Relaxed structures: P42/mnm MgF2(101) on Fm-3m BaS(100)

4 cells of MgF2(101) on 5 of BaS(100), with [010] along [011]; the film is strained by +2.8% and −1.5% in the plane and −0.3% along its normal. The learned potential PET-MAD placed the film on the substrate, for up to three pairs of terminations. DFT then relaxed up to 6 Å on each side of the interface, with the rest of the substrate held and the rest of the film rigid, and the same atoms of each slab alone.

The interface (30 Ba, 128 F, 64 Mg and 30 S atoms), relaxed in r2SCAN+rVV10:
252
Lattice="4.517 0 0 0 22.585 0 0 0 51.2" pbc="T T F"
S 0.002 0.002 6.842
Ba 2.262 2.259 6.836
S 0.002 4.519 6.842
Ba 2.262 6.776 6.836
S 0.002 9.036 6.842
Ba 2.262 11.293 6.836
S 0.002 13.553 6.842
Ba 2.262 15.81 6.836
S 0.002 18.07 6.842
Ba 2.262 20.327 6.836
Ba 0.004 0.004 9.976
S 2.26 2.264 9.968
Ba 0.004 4.521 9.976
S 2.26 6.781 9.968
Ba 0.004 9.038 9.976
S 2.26 11.298 9.968
Ba 0.004 13.555 9.976
S 2.26 15.815 9.968
Ba 0.004 18.072 9.976
S 2.26 20.332 9.968
S 0 0 13.184
Ba 2.259 2.259 13.184
S 0 4.517 13.184
Ba 2.259 6.775 13.184
S 0 9.034 13.184
Ba 2.259 11.292 13.184
S 0 13.551 13.184
Ba 2.259 15.809 13.184
S 0 18.068 13.184
Ba 2.259 20.326 13.184
Ba 0 0 16.378
S 2.259 2.259 16.378
Ba 0 4.517 16.378
S 2.259 6.775 16.378
Ba 0 9.034 16.378
S 2.259 11.292 16.378
Ba 0 13.551 16.378
S 2.259 15.809 16.378
Ba 0 18.068 16.378
S 2.259 20.326 16.378
S 4.513 4.519 19.498
S 0.015 13.525 19.527
Ba 2.274 15.81 19.542
Ba 2.249 2.247 19.576
Ba 2.258 6.786 19.588
S 0.008 9.04 19.609
Ba 2.275 11.282 19.628
S 0.005 18.087 19.552
Ba 2.256 20.327 19.648
S 4.511 22.576 19.604
Ba 4.486 4.51 22.601
Ba 0.034 13.597 22.658
S 2.312 15.791 22.68
Ba 0.054 17.981 22.711
Ba 0.011 0.062 22.805
S 2.181 2.318 22.803
S 2.277 6.723 22.83
Ba 4.485 8.989 22.821
S 2.38 11.332 22.986
S 2.176 20.297 23.008
F 4.367 1.737 25.163
F 0.155 4.64 25.167
F 4.39 7.559 25.201
F 0.179 10.217 25.185
F 4.376 13.179 25.198
F 0.166 15.973 25.177
F 4.366 18.712 25.187
F 0.133 21.66 25.229
Mg 3.369 11.57 25.704
Mg 1.169 20.087 25.712
Mg 1.106 3.065 25.827
Mg 3.431 6.01 25.846
Mg 1.058 14.484 25.996
Mg 3.469 17.217 26
Mg 3.471 0.328 26.084
Mg 1.067 8.781 26.077
F 2.459 4.339 26.569
F 2.481 9.968 26.634
F 2.057 12.827 26.596
F 2.062 18.433 26.596
F 2.058 1.504 26.672
F 2.065 7.168 26.678
F 2.475 15.629 26.689
F 2.466 21.293 26.657
F 0.234 3.004 27.638
F 4.297 5.852 27.646
F 4.285 11.489 27.599
F 0.251 19.962 27.606
F 0.222 14.323 27.737
F 4.316 17.115 27.738
F 4.319 0.195 27.791
F 0.217 8.653 27.786
Mg 3.396 4.236 28.378
Mg 3.386 9.921 28.433
Mg 1.131 12.678 28.392
Mg 1.145 18.384 28.404
Mg 3.403 21.135 28.428
Mg 1.16 1.432 28.465
Mg 1.15 7.031 28.458
Mg 3.371 15.521 28.48
F 2.511 2.637 29.19
F 2.045 5.432 29.192
F 2.489 8.28 29.206
F 2.019 11.092 29.187
F 2.476 13.906 29.205
F 2.035 16.756 29.201
F 2.506 19.553 29.193
F 2.062 22.389 29.212
F 0.26 1.356 30.227
F 4.3 4.164 30.177
F 0.238 6.975 30.213
F 4.279 9.826 30.214
F 0.23 12.623 30.185
F 4.285 15.457 30.227
F 0.25 18.291 30.199
F 4.305 21.089 30.201
Mg 3.397 2.551 30.972
Mg 1.14 5.374 30.972
Mg 3.397 8.198 30.972
Mg 1.14 11.02 30.972
Mg 3.397 13.844 30.972
Mg 1.14 16.667 30.972
Mg 3.397 19.49 30.972
Mg 1.14 22.313 30.972
F 2.51 0.921 31.725
F 2.027 3.745 31.724
F 2.51 6.568 31.725
F 2.027 9.391 31.724
F 2.51 12.214 31.725
F 2.027 15.037 31.724
F 2.51 17.86 31.725
F 2.027 20.684 31.724
F 4.285 2.467 32.738
F 0.251 5.29 32.738
F 4.285 8.114 32.738
F 0.251 10.936 32.738
F 4.285 13.76 32.738
F 0.251 16.582 32.738
F 4.285 19.406 32.738
F 0.251 22.229 32.738
Mg 3.397 0.839 33.491
Mg 1.14 3.661 33.491
Mg 3.397 6.485 33.491
Mg 1.14 9.307 33.491
Mg 3.397 12.131 33.491
Mg 1.14 14.954 33.491
Mg 3.397 17.777 33.491
Mg 1.14 20.6 33.491
F 2.027 2.032 34.244
F 2.51 4.855 34.244
F 2.027 7.678 34.244
F 2.51 10.501 34.244
F 2.027 13.324 34.244
F 2.51 16.147 34.244
F 2.027 18.971 34.244
F 2.51 21.793 34.244
F 4.285 0.754 35.257
F 0.251 3.577 35.257
F 4.285 6.4 35.257
F 0.251 9.223 35.257
F 4.285 12.047 35.257
F 0.251 14.869 35.257
F 4.285 17.693 35.257
F 0.251 20.516 35.257
Mg 1.14 1.948 36.01
Mg 3.397 4.772 36.01
Mg 1.14 7.594 36.01
Mg 3.397 10.418 36.01
Mg 1.14 13.241 36.01
Mg 3.397 16.064 36.01
Mg 1.14 18.887 36.01
Mg 3.397 21.71 36.01
F 2.027 0.319 36.763
F 2.51 3.142 36.764
F 2.027 5.965 36.763
F 2.51 8.788 36.764
F 2.027 11.611 36.763
F 2.51 14.434 36.764
F 2.027 17.258 36.763
F 2.51 20.08 36.764
F 0.251 1.864 37.777
F 4.285 4.688 37.776
F 0.251 7.51 37.777
F 4.285 10.334 37.776
F 0.251 13.156 37.777
F 4.285 15.98 37.776
F 0.251 18.803 37.777
F 4.285 21.626 37.776
Mg 1.14 0.235 38.53
Mg 3.397 3.059 38.53
Mg 1.14 5.881 38.53
Mg 3.397 8.705 38.53
Mg 1.14 11.528 38.53
Mg 3.397 14.351 38.53
Mg 1.14 17.174 38.53
Mg 3.397 19.997 38.53
F 2.51 1.429 39.283
F 2.027 4.252 39.282
F 2.51 7.075 39.283
F 2.027 9.899 39.282
F 2.51 12.721 39.283
F 2.027 15.545 39.282
F 2.51 18.367 39.283
F 2.027 21.191 39.282
F 0.24 0.158 40.295
F 4.293 2.984 40.297
F 0.24 5.804 40.295
F 4.293 8.631 40.297
F 0.24 11.45 40.295
F 4.293 14.277 40.297
F 0.24 17.096 40.295
F 4.293 19.923 40.297
Mg 3.422 1.368 41.061
Mg 1.116 4.192 41.061
Mg 3.422 7.015 41.061
Mg 1.116 9.838 41.061
Mg 3.422 12.661 41.061
Mg 1.116 15.484 41.061
Mg 3.422 18.307 41.061
Mg 1.116 21.13 41.061
F 2.05 2.582 41.77
F 2.49 5.403 41.769
F 2.05 8.228 41.77
F 2.49 11.05 41.769
F 2.05 13.875 41.77
F 2.49 16.696 41.769
F 2.05 19.521 41.77
F 2.49 22.342 41.769
F 4.308 1.28 42.882
F 0.234 4.102 42.882
F 4.308 6.926 42.882
F 0.234 9.748 42.882
F 4.308 12.572 42.882
F 0.234 15.394 42.882
F 4.308 18.218 42.882
F 0.234 21.04 42.882
Mg 1.278 2.454 43.558
Mg 3.264 5.277 43.558
Mg 1.278 8.1 43.558
Mg 3.264 10.923 43.558
Mg 1.278 13.746 43.558
Mg 3.264 16.57 43.558
Mg 1.278 19.392 43.558
Mg 3.264 22.216 43.558
F 2.066 0.91 44.342
F 2.473 3.732 44.343
F 2.066 6.556 44.342
F 2.473 9.379 44.343
F 2.066 12.202 44.342
F 2.473 15.025 44.343
F 2.066 17.849 44.342
F 2.473 20.671 44.343

The strained slab of P42/mnm MgF2(101) alone (128 F and 64 Mg atoms), relaxed in r2SCAN+rVV10:
192
Lattice="4.517 0 0 0 22.585 0 0 0 33.6" pbc="T T F"
F 4.324 1.88 7.209
F 0.215 4.701 7.208
F 4.324 7.526 7.209
F 0.215 10.348 7.208
F 4.324 13.172 7.209
F 0.215 15.994 7.208
F 4.324 18.818 7.209
F 0.215 21.64 7.208
Mg 3.536 0.334 7.984
Mg 1.004 3.157 7.984
Mg 3.536 5.98 7.984
Mg 1.004 8.803 7.984
Mg 3.536 11.626 7.984
Mg 1.004 14.449 7.984
Mg 3.536 17.272 7.984
Mg 1.004 20.095 7.984
F 2.047 1.503 8.665
F 2.496 4.324 8.665
F 2.047 7.149 8.665
F 2.496 9.97 8.665
F 2.047 12.796 8.665
F 2.496 15.616 8.665
F 2.047 18.442 8.665
F 2.496 21.262 8.665
F 4.306 0.196 9.771
F 0.235 3.019 9.771
F 4.306 5.843 9.771
F 0.235 8.665 9.771
F 4.306 11.489 9.771
F 0.235 14.311 9.771
F 4.306 17.135 9.771
F 0.235 19.957 9.771
Mg 1.166 1.408 10.483
Mg 3.376 4.231 10.483
Mg 1.166 7.054 10.482
Mg 3.376 9.877 10.483
Mg 1.166 12.701 10.482
Mg 3.376 15.524 10.483
Mg 1.166 18.347 10.482
Mg 3.376 21.17 10.483
F 2.502 2.619 11.251
F 2.041 5.443 11.251
F 2.502 8.265 11.251
F 2.041 11.089 11.251
F 2.502 13.912 11.251
F 2.041 16.735 11.251
F 2.502 19.558 11.251
F 2.041 22.382 11.251
F 0.254 1.346 12.26
F 4.288 4.169 12.26
F 0.254 6.992 12.26
F 4.288 9.816 12.26
F 0.254 12.638 12.26
F 4.288 15.462 12.26
F 0.254 18.285 12.26
F 4.288 21.108 12.26
Mg 3.4 2.551 13.024
Mg 1.143 5.374 13.024
Mg 3.4 8.197 13.024
Mg 1.143 11.02 13.024
Mg 3.4 13.844 13.024
Mg 1.143 16.666 13.024
Mg 3.4 19.49 13.024
Mg 1.143 22.312 13.024
F 2.513 0.921 13.777
F 2.03 3.745 13.777
F 2.513 6.567 13.777
F 2.03 9.391 13.777
F 2.513 12.214 13.777
F 2.03 15.037 13.777
F 2.513 17.86 13.777
F 2.03 20.683 13.777
F 4.288 2.467 14.79
F 0.254 5.29 14.79
F 4.288 8.113 14.79
F 0.254 10.936 14.79
F 4.288 13.759 14.79
F 0.254 16.582 14.79
F 4.288 19.406 14.79
F 0.254 22.228 14.79
Mg 3.4 0.838 15.543
Mg 1.143 3.661 15.543
Mg 3.4 6.484 15.543
Mg 1.143 9.307 15.543
Mg 3.4 12.131 15.543
Mg 1.143 14.953 15.543
Mg 3.4 17.777 15.543
Mg 1.143 20.6 15.543
F 2.03 2.032 16.296
F 2.513 4.854 16.296
F 2.03 7.678 16.296
F 2.513 10.501 16.296
F 2.03 13.324 16.296
F 2.513 16.147 16.296
F 2.03 18.97 16.296
F 2.513 21.793 16.296
F 4.288 0.754 17.309
F 0.254 3.577 17.309
F 4.288 6.4 17.309
F 0.254 9.223 17.309
F 4.288 12.046 17.309
F 0.254 14.869 17.309
F 4.288 17.693 17.309
F 0.254 20.515 17.309
Mg 1.143 1.948 18.063
Mg 3.4 4.771 18.062
Mg 1.143 7.594 18.063
Mg 3.4 10.418 18.062
Mg 1.143 13.24 18.063
Mg 3.4 16.064 18.062
Mg 1.143 18.887 18.063
Mg 3.4 21.71 18.062
F 2.03 0.319 18.815
F 2.513 3.141 18.816
F 2.03 5.965 18.815
F 2.513 8.788 18.816
F 2.03 11.611 18.815
F 2.513 14.434 18.816
F 2.03 17.258 18.815
F 2.513 20.08 18.816
F 0.254 1.864 19.829
F 4.288 4.687 19.829
F 0.254 7.51 19.829
F 4.288 10.333 19.829
F 0.254 13.156 19.829
F 4.288 15.98 19.829
F 0.254 18.802 19.829
F 4.288 21.626 19.829
Mg 1.143 0.235 20.582
Mg 3.4 3.058 20.582
Mg 1.143 5.881 20.582
Mg 3.4 8.705 20.582
Mg 1.143 11.527 20.582
Mg 3.4 14.351 20.582
Mg 1.143 17.174 20.582
Mg 3.4 19.997 20.582
F 2.513 1.428 21.335
F 2.03 4.252 21.334
F 2.513 7.075 21.335
F 2.03 9.898 21.334
F 2.513 12.721 21.335
F 2.03 15.544 21.334
F 2.513 18.367 21.335
F 2.03 21.191 21.334
F 0.243 0.158 22.348
F 4.296 2.984 22.349
F 0.243 5.804 22.348
F 4.296 8.63 22.349
F 0.243 11.45 22.348
F 4.296 14.277 22.349
F 0.243 17.096 22.348
F 4.296 19.923 22.349
Mg 3.425 1.368 23.113
Mg 1.119 4.191 23.113
Mg 3.425 7.014 23.113
Mg 1.119 9.838 23.113
Mg 3.425 12.661 23.113
Mg 1.119 15.484 23.113
Mg 3.425 18.307 23.113
Mg 1.119 21.13 23.113
F 2.053 2.582 23.822
F 2.493 5.403 23.821
F 2.053 8.228 23.822
F 2.493 11.049 23.821
F 2.053 13.874 23.822
F 2.493 16.695 23.821
F 2.053 19.521 23.822
F 2.493 22.342 23.821
F 4.311 1.279 24.934
F 0.237 4.101 24.934
F 4.311 6.926 24.934
F 0.237 9.748 24.934
F 4.311 12.572 24.934
F 0.237 15.394 24.934
F 4.311 18.218 24.934
F 0.237 21.04 24.934
Mg 1.281 2.453 25.61
Mg 3.267 5.277 25.61
Mg 1.281 8.099 25.61
Mg 3.267 10.923 25.61
Mg 1.281 13.746 25.61
Mg 3.267 16.569 25.61
Mg 1.281 19.392 25.61
Mg 3.267 22.215 25.61
F 2.069 0.909 26.394
F 2.475 3.732 26.395
F 2.069 6.556 26.394
F 2.475 9.378 26.395
F 2.069 12.202 26.394
F 2.475 15.025 26.395
F 2.069 17.848 26.394
F 2.475 20.671 26.395
